Relaxed structures: Pnma CoB(110) on Imma Zn2SnO4(001) [spinel (100)]

3 cells of CoB(110) on 2 of Zn2SnO4(001), with [1-10] along [010]; the film is strained by +4.9% and +2.8% in the plane and −2.2% along its normal. The learned potential PET-MAD placed the film on the substrate, for up to three pairs of terminations. DFT then relaxed up to 6 Å on each side of the interface, with the rest of the substrate held and the rest of the film rigid, and the same atoms of each slab alone.

The interface (48 B, 48 Co, 96 O, 24 Sn and 48 Zn atoms), relaxed in r2SCAN+rVV10:
264
Lattice="0 6.236 0 -11.9688 0 0 0 0 50.4" pbc="T T F"
O -10.653 1.557 7.725
O -7.306 1.557 7.724
O -4.669 1.557 7.725
O -1.321 1.557 7.724
O -10.633 4.676 7.662
O -7.325 4.676 7.659
O -4.649 4.676 7.662
O -1.34 4.676 7.659
Sn -5.986 3.121 7.871
Sn -0.002 3.121 7.871
Sn -5.986 6.23 7.871
Sn -0.002 6.23 7.871
Zn -8.977 4.674 8.839
Zn -2.993 4.674 8.839
O -5.989 0.104 9.878
O -0.005 0.104 9.878
Zn -10.449 1.557 9.871
Zn -7.514 1.558 9.866
Zn -4.465 1.557 9.871
Zn -1.53 1.558 9.866
O -5.988 3.012 9.878
O -0.004 3.012 9.878
O -8.98 0.082 9.992
O -2.996 0.082 9.992
O -8.981 3.032 9.993
O -2.996 3.032 9.993
Zn -5.985 4.676 10.904
Zn -0.001 4.676 10.904
O -10.368 1.558 12.038
O -7.586 1.558 12.04
O -4.384 1.558 12.038
O -1.602 1.558 12.04
Sn -8.976 3.117 12.043
Sn -2.992 3.117 12.043
Sn -8.977 6.235 12.044
Sn -2.993 6.235 12.044
O -10.366 4.675 12.084
O -7.588 4.677 12.084
O -4.382 4.675 12.084
O -1.604 4.677 12.084
Zn -5.984 1.559 13.267
Zn 0 1.559 13.267
O -8.977 3.224 14.084
O -2.992 3.224 14.084
O -8.977 6.13 14.084
O -2.992 6.13 14.084
Zn -10.473 4.677 14.21
Zn -7.481 4.677 14.21
Zn -4.488 4.677 14.21
Zn -1.496 4.677 14.21
O -5.984 3.224 14.337
O 0 3.224 14.337
O -5.984 6.13 14.337
O 0 6.13 14.337
Zn -8.977 1.559 15.153
Zn -2.992 1.559 15.153
Sn -5.984 0 16.375
Sn 0 0 16.375
O -10.57 1.559 16.381
O -7.384 1.559 16.381
O -4.585 1.559 16.381
O -1.399 1.559 16.381
Sn -5.984 3.118 16.375
Sn 0 3.118 16.375
O -10.57 4.677 16.369
O -7.384 4.677 16.369
O -4.585 4.677 16.369
O -1.399 4.677 16.369
Zn -8.977 4.677 17.597
Zn -2.992 4.677 17.597
O -5.984 0.106 18.413
O 0 0.106 18.413
O -5.984 3.013 18.413
O 0 3.013 18.413
Zn -10.473 1.559 18.54
Zn -7.481 1.559 18.54
Zn -4.488 1.559 18.54
Zn -1.496 1.559 18.54
O -8.977 0.106 18.667
O -2.992 0.106 18.667
O -8.977 3.013 18.667
O -2.992 3.013 18.667
Zn -5.984 4.677 19.483
Zn 0 4.677 19.483
Sn -8.977 0 20.705
Sn -2.992 0 20.705
O -10.376 1.559 20.699
O -7.577 1.559 20.699
O -4.391 1.559 20.699
O -1.593 1.559 20.699
Sn -8.977 3.118 20.705
Sn -2.992 3.118 20.705
O -10.376 4.677 20.711
O -7.577 4.677 20.711
O -4.391 4.677 20.711
O -1.593 4.677 20.711
Zn -5.984 1.559 21.927
Zn 0 1.559 21.927
O -8.977 3.224 22.743
O -2.992 3.224 22.743
O -8.977 6.13 22.743
O -2.992 6.13 22.743
Zn -10.473 4.677 22.87
Zn -7.481 4.677 22.87
Zn -4.488 4.677 22.87
Zn -1.496 4.677 22.87
O -5.984 3.224 22.997
O 0 3.224 22.997
O -5.984 6.13 22.997
O 0 6.13 22.997
Zn -8.977 1.559 23.813
Zn -2.992 1.559 23.813
Sn -5.984 0 25.035
Sn 0 0 25.035
O -10.57 1.559 25.041
O -7.384 1.559 25.041
O -4.585 1.559 25.041
O -1.399 1.559 25.041
Sn -5.984 3.118 25.035
Sn 0 3.118 25.035
O -10.57 4.677 25.029
O -7.384 4.677 25.029
O -4.585 4.677 25.029
O -1.399 4.677 25.029
Zn -8.977 4.677 26.257
Zn -2.992 4.677 26.257
O -11.951 0.105 27.063
O -6.008 0.087 27.074
O -11.944 3.004 27.07
O -6.012 2.993 27.08
Zn -10.479 1.526 27.213
Zn -7.495 1.505 27.199
Zn -4.496 1.534 27.184
Zn -1.482 1.555 27.158
O -2.99 3 27.237
O -2.968 0.129 27.279
O -8.974 2.974 27.334
O -8.999 0.067 27.384
Zn -11.943 4.68 28.124
Zn -6.035 4.656 28.164
Sn -2.951 3.191 29.232
Sn -2.915 0.035 29.321
O -4.326 1.57 29.294
O -1.554 1.632 29.321
Sn -8.974 3.061 29.349
O -4.372 4.749 29.272
O -1.567 4.73 29.277
O -7.615 1.437 29.439
O -10.409 1.5 29.449
O -10.399 4.62 29.424
Sn -9.017 6.155 29.432
O -7.613 4.641 29.457
Zn -5.914 1.495 30.508
Zn -0.08 1.884 30.636
O -2.963 3.363 31.223
O -5.841 3.172 31.326
Zn -4.581 4.601 31.347
O -3.054 6.2 31.349
O -9.077 3.083 31.355
O -9.245 5.979 31.582
Zn -10.56 4.438 31.663
O -0.194 3.505 31.76
Zn -7.368 4.042 31.873
Zn -1.675 4.784 31.924
O -5.778 0.063 32.031
O -0.456 0.554 32.13
Zn -3.318 1.919 32.323
Zn -9.239 1.695 32.692
B -8.889 5.627 32.993
B -5.1 5.862 33.196
B -1.113 0.904 33.306
Co -7.125 0.087 33.636
Co -11.082 0.214 33.616
Co -3.092 0.077 33.683
Co -0.103 3.967 33.849
Co -4.124 3.999 33.971
Co -8.075 4.013 34.098
B -10.047 4.671 34.104
B -6.066 4.647 34.217
B -2.11 4.571 34.174
B -4.14 1.927 34.372
B -7.969 2.015 34.396
B 0.001 1.962 34.382
Co -2.047 2.413 34.568
Co -10.061 2.606 34.803
Co -6.048 2.632 34.807
Co -1.085 0.032 35.145
Co -9.065 0.154 35.053
Co -5.076 0.206 35.164
B -11.059 0.844 35.49
B -3.092 0.831 35.49
B -7.076 0.88 35.467
B -1.096 4.203 35.6
B -9.146 4.307 35.687
B -5.071 4.29 35.682
Co -11.057 4.948 35.977
Co -7.048 5.03 36.045
Co -3.084 4.964 36.024
Co -8.07 2.53 36.379
Co -4.038 2.51 36.352
Co -0.119 2.494 36.377
B -2.079 3.16 36.731
B -10.078 3.185 36.767
B -6.067 3.19 36.761
B -8.082 0.391 36.91
B -4.065 0.396 36.945
B -0.08 0.36 36.918
Co -10.061 1.045 37.272
Co -2.081 1.045 37.291
Co -6.088 1.065 37.29
Co -1.079 4.817 37.625
Co -9.069 4.835 37.651
Co -5.067 4.838 37.65
B -11.081 5.51 38.021
B -7.091 5.51 38.021
B -3.102 5.51 38.021
B -9.082 2.689 38.197
B -5.092 2.689 38.197
B -1.102 2.689 38.197
Co -11.064 3.418 38.576
Co -7.074 3.418 38.576
Co -3.084 3.418 38.576
Co -8.058 0.936 38.905
Co -4.068 0.936 38.905
Co -0.079 0.936 38.905
B -10.032 1.613 39.284
B -6.042 1.613 39.284
B -2.053 1.613 39.284
B -8.072 5.07 39.473
B -4.082 5.07 39.473
B -0.093 5.07 39.473
Co -10.055 5.757 39.818
Co -6.066 5.757 39.818
Co -2.076 5.757 39.818
Co -9.05 3.253 40.178
Co -5.061 3.253 40.178
Co -1.071 3.253 40.178
B -11.099 3.984 40.548
B -7.109 3.984 40.548
B -3.12 3.984 40.548
B -9.035 1.179 40.777
B -5.045 1.179 40.777
B -1.056 1.179 40.777
Co -11.02 1.717 41.049
Co -7.03 1.717 41.049
Co -3.041 1.717 41.049
Co -8.069 5.704 41.416
Co -4.079 5.704 41.416
Co -0.09 5.704 41.416
B -10.046 0.109 41.832
B -6.056 0.109 41.832
B -2.067 0.109 41.832
B -8.111 3.829 42.163
B -4.122 3.829 42.163
B -0.132 3.829 42.163
Co -10.1 4.373 42.162
Co -6.11 4.373 42.162
Co -2.12 4.373 42.162
Co -9.063 2.143 42.505
Co -5.074 2.143 42.505
Co -1.084 2.143 42.505
B -10.972 2.684 42.783
B -6.983 2.684 42.783
B -2.993 2.684 42.783

The strained slab of Pnma CoB(110) alone (48 B and 48 Co atoms), relaxed in r2SCAN+rVV10:
96
Lattice="0 6.236 0 -11.9688 0 0 0 0 22.4" pbc="T T F"
B -8.994 5.567 6.532
B -5.005 5.567 6.532
B -1.015 5.567 6.532
Co -11.04 6.109 6.79
Co -7.05 6.109 6.79
Co -3.061 6.109 6.79
Co -8.103 3.893 7.131
Co -4.114 3.893 7.131
Co -0.124 3.893 7.131
B -10.118 4.395 7.096
B -6.129 4.395 7.096
B -2.139 4.394 7.096
B -8.058 1.939 7.493
B -4.068 1.939 7.493
B -0.078 1.939 7.493
Co -10.051 2.57 7.903
Co -6.062 2.57 7.903
Co -2.072 2.57 7.903
Co -8.998 0.322 8.235
Co -5.008 0.322 8.235
Co -1.018 0.323 8.234
B -11.016 0.855 8.52
B -7.026 0.855 8.52
B -3.036 0.855 8.52
B -9.089 4.307 8.749
B -5.099 4.307 8.749
B -1.109 4.307 8.749
Co -11.028 5.021 9.107
Co -7.038 5.021 9.107
Co -3.049 5.021 9.107
Co -8.06 2.529 9.485
Co -4.07 2.529 9.485
Co -0.081 2.529 9.485
B -10.061 3.209 9.849
B -6.071 3.209 9.849
B -2.082 3.209 9.849
B -8.039 0.414 10.018
B -4.049 0.414 10.018
B -0.06 0.414 10.018
Co -10.06 1.085 10.382
Co -6.071 1.085 10.382
Co -2.081 1.085 10.382
Co -9.055 4.864 10.734
Co -5.065 4.864 10.734
Co -1.076 4.864 10.734
B -11.072 5.552 11.116
B -7.083 5.552 11.116
B -3.093 5.552 11.116
B -9.073 2.73 11.292
B -5.083 2.73 11.292
B -1.093 2.73 11.292
Co -11.055 3.459 11.67
Co -7.065 3.459 11.67
Co -3.076 3.459 11.67
Co -8.049 0.977 12
Co -4.059 0.977 12
Co -0.07 0.977 12
B -10.023 1.655 12.378
B -6.033 1.655 12.378
B -2.044 1.655 12.378
B -8.063 5.111 12.567
B -4.074 5.111 12.567
B -0.084 5.111 12.567
Co -10.046 5.798 12.913
Co -6.057 5.798 12.913
Co -2.067 5.798 12.913
Co -9.041 3.295 13.273
Co -5.052 3.295 13.273
Co -1.062 3.295 13.273
B -11.09 4.026 13.643
B -7.101 4.026 13.643
B -3.111 4.026 13.643
B -9.026 1.221 13.871
B -5.037 1.221 13.871
B -1.047 1.221 13.871
Co -11.011 1.758 14.143
Co -7.021 1.758 14.143
Co -3.032 1.758 14.143
Co -8.06 5.745 14.51
Co -4.07 5.745 14.51
Co -0.081 5.745 14.51
B -10.037 0.15 14.926
B -6.048 0.15 14.926
B -2.058 0.15 14.926
B -8.102 3.871 15.258
B -4.113 3.871 15.258
B -0.123 3.871 15.258
Co -10.091 4.415 15.256
Co -6.101 4.415 15.256
Co -2.111 4.415 15.256
Co -9.054 2.184 15.599
Co -5.065 2.184 15.599
Co -1.075 2.184 15.599
B -10.963 2.726 15.877
B -6.974 2.726 15.877
B -2.984 2.726 15.877

The interface (48 B, 48 Co, 96 O, 24 Sn and 48 Zn atoms), relaxed in r2SCAN+rVV10:
264
Lattice="0 6.236 0 -11.9688 0 0 0 0 50.4" pbc="T T F"
O -10.653 1.557 7.717
O -7.306 1.557 7.716
O -4.669 1.557 7.717
O -1.321 1.557 7.716
O -10.633 4.676 7.655
O -7.325 4.676 7.652
O -4.649 4.676 7.655
O -1.34 4.676 7.652
Sn -5.986 3.121 7.864
Sn -0.002 3.121 7.864
Sn -5.986 6.23 7.863
Sn -0.002 6.23 7.863
Zn -8.977 4.674 8.832
Zn -2.993 4.674 8.832
O -5.989 0.104 9.87
O -0.005 0.104 9.87
Zn -10.449 1.557 9.863
Zn -7.514 1.558 9.859
Zn -4.465 1.557 9.863
Zn -1.53 1.558 9.859
O -5.988 3.012 9.871
O -0.004 3.012 9.871
O -8.98 0.082 9.985
O -2.996 0.082 9.985
O -8.981 3.032 9.986
O -2.996 3.032 9.986
Zn -5.985 4.676 10.897
Zn -0.001 4.676 10.897
O -10.368 1.558 12.031
O -7.586 1.558 12.032
O -4.384 1.558 12.031
O -1.602 1.558 12.032
Sn -8.976 3.117 12.036
Sn -2.992 3.117 12.036
Sn -8.977 6.235 12.036
Sn -2.993 6.235 12.036
O -10.366 4.675 12.077
O -7.588 4.677 12.076
O -4.382 4.675 12.077
O -1.604 4.677 12.076
Zn -5.984 1.559 13.26
Zn 0 1.559 13.26
O -8.977 3.224 14.076
O -2.992 3.224 14.076
O -8.977 6.13 14.076
O -2.992 6.13 14.076
Zn -10.473 4.677 14.203
Zn -7.481 4.677 14.203
Zn -4.488 4.677 14.203
Zn -1.496 4.677 14.203
O -5.984 3.224 14.33
O 0 3.224 14.33
O -5.984 6.13 14.33
O 0 6.13 14.33
Zn -8.977 1.559 15.146
Zn -2.992 1.559 15.146
Sn -5.984 0 16.368
Sn 0 0 16.368
O -10.57 1.559 16.374
O -7.384 1.559 16.374
O -4.585 1.559 16.374
O -1.399 1.559 16.374
Sn -5.984 3.118 16.368
Sn 0 3.118 16.368
O -10.57 4.677 16.362
O -7.384 4.677 16.362
O -4.585 4.677 16.362
O -1.399 4.677 16.362
Zn -8.977 4.677 17.59
Zn -2.992 4.677 17.59
O -5.984 0.106 18.406
O 0 0.106 18.406
O -5.984 3.013 18.406
O 0 3.013 18.406
Zn -10.473 1.559 18.533
Zn -7.481 1.559 18.533
Zn -4.488 1.559 18.533
Zn -1.496 1.559 18.533
O -8.977 0.106 18.66
O -2.992 0.106 18.66
O -8.977 3.013 18.66
O -2.992 3.013 18.66
Zn -5.984 4.677 19.476
Zn 0 4.677 19.476
Sn -8.977 0 20.698
Sn -2.992 0 20.698
O -10.376 1.559 20.692
O -7.577 1.559 20.692
O -4.391 1.559 20.692
O -1.593 1.559 20.692
Sn -8.977 3.118 20.698
Sn -2.992 3.118 20.698
O -10.376 4.677 20.703
O -7.577 4.677 20.703
O -4.391 4.677 20.703
O -1.593 4.677 20.703
Zn -5.984 1.559 21.919
Zn 0 1.559 21.919
O -8.977 3.224 22.736
O -2.992 3.224 22.736
O -8.977 6.13 22.736
O -2.992 6.13 22.736
Zn -10.473 4.677 22.863
Zn -7.481 4.677 22.863
Zn -4.488 4.677 22.863
Zn -1.496 4.677 22.863
O -5.984 3.224 22.989
O 0 3.224 22.989
O -5.984 6.13 22.989
O 0 6.13 22.989
Zn -8.977 1.559 23.806
Zn -2.992 1.559 23.806
Sn -5.984 0 25.027
Sn 0 0 25.027
O -10.57 1.559 25.033
O -7.384 1.559 25.033
O -4.585 1.559 25.033
O -1.399 1.559 25.033
Sn -5.984 3.118 25.027
Sn 0 3.118 25.027
O -10.57 4.677 25.022
O -7.384 4.677 25.022
O -4.585 4.677 25.022
O -1.399 4.677 25.022
Zn -8.977 4.677 26.249
Zn -2.992 4.677 26.249
O -5.981 0.1 27.061
O -0.005 0.109 27.064
O -5.98 2.992 27.056
O -0.003 3.015 27.075
Zn -10.49 1.542 27.171
Zn -7.468 1.546 27.164
Zn -1.503 1.542 27.194
Zn -4.473 1.553 27.182
O -8.985 0.118 27.289
O -2.985 0.108 27.335
O -8.996 2.987 27.25
O -2.963 3 27.317
Zn -5.964 4.654 28.128
Zn -0.034 4.694 28.149
O -7.592 1.576 29.329
Sn -9 3.146 29.25
Sn -2.97 3.135 29.349
O -10.382 4.706 29.346
O -7.594 4.666 29.278
O -4.363 4.651 29.275
Sn -8.936 6.222 29.312
O -1.615 1.534 29.404
O -10.361 1.551 29.379
O -4.388 1.566 29.364
O -1.589 4.713 29.417
Sn -3.052 6.217 29.385
Zn -5.991 1.726 30.524
Zn -0.014 1.534 30.566
O -9.085 3.266 31.27
O -5.947 3.428 31.3
O -2.823 3.246 31.372
O -3.26 6.018 31.421
O -8.814 6.088 31.352
O -11.931 6.101 31.541
Zn -10.454 4.779 31.585
Zn -7.476 4.396 31.65
Zn -1.536 4.891 31.675
Zn -4.468 4.413 31.8
O -11.869 3.202 31.899
Zn -9.211 1.683 32.241
O -6.29 0.691 32.315
Zn -2.752 2.022 32.826
B -0.186 3.35 33.214
Co -7.803 6.12 33.315
B -5.569 0.531 33.446
Co -3.585 6.052 33.478
Co -11.637 6.17 33.452
B -1.669 0.382 33.801
B -9.762 0.495 33.83
B -7.788 4.093 33.94
B -3.763 4.071 33.959
Co -1.67 4.586 34.255
Co -9.643 4.725 34.334
Co -5.741 4.703 34.273
Co -4.677 2.299 34.549
Co -0.764 2.171 34.601
Co -8.746 2.304 34.591
B -6.745 2.946 34.817
B -10.787 2.992 34.802
B -2.738 2.973 34.923
B -8.67 0.195 35.147
B -4.744 0.216 35.056
B -0.658 0.102 35.169
Co -6.69 0.877 35.389
Co -10.696 0.85 35.539
Co -2.728 0.851 35.516
Co -3.723 4.682 35.849
Co -11.688 4.606 35.857
Co -7.699 4.612 35.904
B -9.684 5.308 36.244
B -5.721 5.333 36.198
B -1.697 5.298 36.235
B -11.672 2.522 36.356
B -7.676 2.499 36.351
B -3.716 2.499 36.377
Co -9.71 3.202 36.737
Co -5.703 3.186 36.725
Co -1.718 3.201 36.738
Co -8.672 0.743 37.111
Co -4.723 0.731 37.096
Co -0.721 0.737 37.129
B -10.699 1.432 37.492
B -6.702 1.409 37.461
B -2.726 1.411 37.488
B -8.699 4.837 37.677
B -4.722 4.844 37.65
B -0.705 4.832 37.662
Co -10.704 5.495 38.019
Co -6.714 5.495 38.019
Co -2.725 5.495 38.019
Co -11.676 3.037 38.39
Co -7.687 3.037 38.39
Co -3.697 3.037 38.39
B -9.677 3.752 38.734
B -5.688 3.752 38.734
B -1.698 3.752 38.734
B -11.674 0.929 38.924
B -7.684 0.929 38.924
B -3.695 0.929 38.924
Co -9.69 1.643 39.286
Co -5.7 1.643 39.286
Co -1.71 1.643 39.286
Co -8.7 5.423 39.661
Co -4.71 5.423 39.661
Co -0.721 5.423 39.661
B -10.705 6.097 40.039
B -6.715 6.097 40.039
B -2.725 6.097 40.039
B -8.711 3.32 40.179
B -4.721 3.32 40.179
B -0.732 3.32 40.179
Co -10.701 4.008 40.486
Co -6.711 4.008 40.486
Co -2.721 4.008 40.486
Co -11.719 1.468 40.918
Co -7.729 1.468 40.918
Co -3.74 1.468 40.918
B -9.697 2.17 41.238
B -5.707 2.17 41.238
B -1.717 2.17 41.238
B -11.688 5.727 41.599
B -7.698 5.727 41.599
B -3.708 5.727 41.599
Co -9.724 0.125 41.802
Co -5.734 0.125 41.802
Co -1.744 0.125 41.802
Co -8.708 4.011 42.058
Co -4.718 4.011 42.058
Co -0.729 4.011 42.058
B -10.654 4.593 42.462
B -6.665 4.593 42.462
B -2.675 4.593 42.462
B -8.703 2.077 42.679
B -4.713 2.077 42.679
B -0.724 2.077 42.679
Co -10.712 2.656 42.778
Co -6.723 2.656 42.778
Co -2.733 2.656 42.778

The strained slab of Pnma CoB(110) alone (48 B and 48 Co atoms), relaxed in r2SCAN+rVV10:
96
Lattice="0 6.236 0 -11.9688 0 0 0 0 22.4" pbc="T T F"
Co -11.676 6.054 6.568
Co -7.686 6.054 6.568
Co -3.696 6.054 6.568
B -9.7 0.376 6.702
B -5.71 0.376 6.702
B -1.72 0.376 6.702
B -11.728 4.127 6.927
B -7.738 4.127 6.927
B -3.748 4.127 6.927
Co -9.688 4.704 7.332
Co -5.698 4.704 7.332
Co -1.709 4.704 7.332
Co -8.655 2.377 7.592
Co -4.665 2.377 7.592
Co -0.676 2.377 7.592
B -10.701 2.985 7.8
B -6.711 2.985 7.8
B -2.722 2.985 7.8
B -8.672 0.303 8.136
B -4.682 0.303 8.136
B -0.693 0.303 8.136
Co -10.657 0.972 8.445
Co -6.667 0.972 8.445
Co -2.678 0.972 8.445
Co -11.7 4.696 8.896
Co -7.711 4.696 8.896
Co -3.721 4.696 8.896
B -9.688 5.386 9.228
B -5.698 5.386 9.228
B -1.708 5.386 9.228
B -11.679 2.585 9.357
B -7.689 2.585 9.357
B -3.7 2.585 9.357
Co -9.707 3.277 9.726
Co -5.718 3.277 9.726
Co -1.728 3.277 9.726
Co -8.689 0.817 10.105
Co -4.699 0.817 10.105
Co -0.71 0.817 10.105
B -10.693 1.499 10.472
B -6.704 1.499 10.472
B -2.714 1.499 10.472
B -8.7 4.925 10.671
B -4.711 4.925 10.671
B -0.721 4.925 10.671
Co -10.7 5.582 11.018
Co -6.711 5.582 11.018
Co -2.721 5.582 11.018
Co -11.673 3.124 11.39
Co -7.683 3.124 11.39
Co -3.693 3.124 11.39
B -9.674 3.839 11.733
B -5.684 3.839 11.733
B -1.694 3.839 11.733
B -11.67 1.016 11.923
B -7.681 1.016 11.923
B -3.691 1.016 11.923
Co -9.686 1.73 12.286
Co -5.697 1.73 12.286
Co -1.707 1.73 12.286
Co -8.696 5.511 12.661
Co -4.707 5.511 12.661
Co -0.717 5.511 12.661
B -10.701 6.184 13.039
B -6.711 6.184 13.039
B -2.722 6.184 13.039
B -8.707 3.407 13.178
B -4.718 3.407 13.178
B -0.728 3.407 13.178
Co -10.697 4.096 13.485
Co -6.707 4.096 13.485
Co -2.718 4.096 13.485
Co -11.716 1.555 13.917
Co -7.726 1.555 13.917
Co -3.736 1.555 13.917
B -9.693 2.257 14.237
B -5.704 2.257 14.237
B -1.714 2.257 14.237
B -11.684 5.814 14.599
B -7.694 5.814 14.599
B -3.705 5.814 14.599
Co -9.72 0.212 14.802
Co -5.73 0.212 14.802
Co -1.741 0.212 14.802
Co -8.704 4.098 15.057
Co -4.715 4.098 15.057
Co -0.725 4.098 15.057
B -10.651 4.68 15.461
B -6.661 4.68 15.461
B -2.672 4.68 15.461
B -8.699 2.164 15.678
B -4.71 2.164 15.678
B -0.72 2.164 15.678
Co -10.709 2.743 15.777
Co -6.719 2.743 15.777
Co -2.729 2.743 15.777
